Relaxed point defects in SrCu2O2 (I41/amd)

Each is one defect in a periodic cell, named by the atoms that it adds and removes. Nearby atoms may have rearranged, and its site needn't be the most stable one. Unless it was free, the lattice is the bulk crystal's, which may come from another functional.

Rb in place of one Sr atom (Cu20O20RbSr9, charge -1), relaxed in HSE06:
50
Lattice="0 0 9.7952 -8.1887 -2.7296 4.8976 2.7296 -8.1887 4.8976" pbc="T T T"
Sr -0.023 -1.426 1.202
Sr -2.73 -1.366 3.664
O 0.002 -1.416 3.664
Cu -0.067 -5.472 4.903
Cu -0.088 -2.774 4.901
Cu -5.483 -2.676 4.912
O -2.643 -6.802 6.046
Sr -2.79 -4.074 6.132
O -0.286 -4.121 6.132
O -2.727 -1.377 6.106
O -5.496 -4.01 6.183
Cu -4.068 -6.812 7.198
Cu 1.408 -6.915 7.332
Cu -1.309 -6.802 7.318
Cu -1.362 -1.401 7.352
O -5.458 -6.819 8.374
Sr 0.099 -4.116 8.53
O -2.724 -9.508 8.56
O 0.049 -6.819 8.567
Sr -5.476 -4.198 8.599
O -2.833 -4.112 8.558
O 0.016 -1.47 8.569
Cu -2.64 -8.151 9.798
Cu -2.659 -5.453 9.8
Cu -8.166 -2.786 9.809
Cu -2.762 -2.735 9.776
O -0.086 -4.134 10.945
O -5.435 -9.844 10.999
Rb -5.459 -6.827 11.013
O -2.448 -6.804 11.03
Sr 0.056 -6.847 11.027
O -5.482 -3.815 10.995
O -2.733 -1.369 11.019
Cu 1.342 -4.11 12.095
Cu -4.082 -9.624 12.225
Cu -1.363 -9.523 12.249
Cu -1.42 -4.119 12.216
Cu -6.832 -4.027 12.224
Cu -4.135 -4.005 12.227
Sr -2.831 -6.806 13.424
O -2.74 -9.437 13.466
O 0.118 -6.813 13.457
O -2.776 -4.089 13.465
O -5.455 -6.826 13.651
Cu 0.034 -8.191 14.672
Cu -5.445 -8.213 14.83
Cu -5.474 -5.436 14.828
Sr -2.705 -9.497 15.896
O -5.432 -9.641 15.979
Sr -5.437 -9.459 18.4

Rb in place of one Sr atom (Cu20O20RbSr9, atomic moments summing to 1.1 μB), relaxed in HSE06:
50
Lattice="0 0 9.7952 -8.1887 -2.7296 4.8976 2.7296 -8.1887 4.8976" pbc="T T T"
Sr -0.067 -1.402 1.212
Sr -2.731 -1.372 3.665
O 0.024 -1.413 3.663
Cu -0.063 -5.474 4.899
Cu -0.077 -2.774 4.887
Cu -5.488 -2.671 4.928
O -2.634 -6.791 6.033
O -0.275 -4.118 6.118
Sr -2.765 -4.028 6.118
O -2.727 -1.376 6.124
O -5.506 -4.008 6.195
Cu -4.098 -6.809 7.091
Cu 1.406 -6.905 7.344
Cu -1.299 -6.797 7.303
Cu -1.355 -1.395 7.368
O -5.449 -6.82 8.297
O -2.833 -4.129 8.545
Sr 0.052 -4.115 8.517
O -2.733 -9.513 8.56
O 0.047 -6.8 8.569
Sr -5.477 -4.161 8.61
O 0.03 -1.475 8.581
Cu -2.648 -8.156 9.791
Cu -2.662 -5.455 9.8
Cu -8.16 -2.795 9.824
Cu -2.756 -2.743 9.759
O -0.083 -4.145 10.936
O -5.441 -9.834 11.01
Sr 0.031 -6.897 11.019
Rb -5.462 -6.827 11.015
O -2.461 -6.811 11.02
O -5.48 -3.827 11.003
O -2.734 -1.37 11
Cu -4.079 -9.621 12.222
Cu -1.419 -4.126 12.205
Cu -6.83 -4.03 12.229
Cu -4.128 -4.016 12.226
Cu -1.368 -9.528 12.266
Sr -2.794 -6.803 13.413
O 0.127 -6.801 13.443
O -2.754 -9.43 13.477
O -2.773 -4.101 13.461
O -5.454 -6.83 13.73
Cu 0.031 -8.19 14.65
Cu -5.442 -8.181 14.935
Cu -5.483 -5.473 14.93
Sr -2.658 -9.521 15.902
O -5.423 -9.647 15.99
Cu -6.807 -6.85 16.893
Sr -5.433 -9.499 18.409
